Relaxed crystal structures

RuAsP (P2/m), relaxed in r2SCAN:
{"group": "P2/m", "cell": {"a": 5.277, "b": 2.952, "c": 6.059, "beta": 91.67}, "sites": [["Ru", "1a", 0, 0, 0], ["Ru", "1h", 0.5, 0.5, 0.5], ["As", "2m", 0.1709, 0, 0.6347], ["P", "2n", 0.3359, 0.5, 0.1261]]}

NaMgP (P-62m), relaxed in r2SCAN:
{"group": "P-62m", "cell": {"a": 6.926, "c": 4.282}, "sites": [["Na", "3g", 0.5815, 0, 0.5], ["Mg", "3f", 0.2707, 0, 0], ["P", "1b", 0, 0, 0.5], ["P", "2c", "1/3", "2/3", 0]]}

NaZnP (Pnma), relaxed in r2SCAN:
{"group": "Pnma", "cell": {"a": 7.128, "b": 4.109, "c": 7.175}, "sites": [["Na", "4c", 0.0076, 0.25, 0.6759], ["Zn", "4c", 0.1543, 0.25, 0.0782], ["P", "4c", 0.2961, 0.25, 0.3949]]}

LiZnP (P4/nmm), relaxed in r2SCAN:
{"group": "P4/nmm", "origin": 2, "cell": {"a": 3.903, "c": 6.3}, "sites": [["Li", "2c", 0.25, 0.25, 0.6402], ["Zn", "2a", 0.75, 0.25, 0], ["P", "2c", 0.25, 0.25, 0.2376]]}
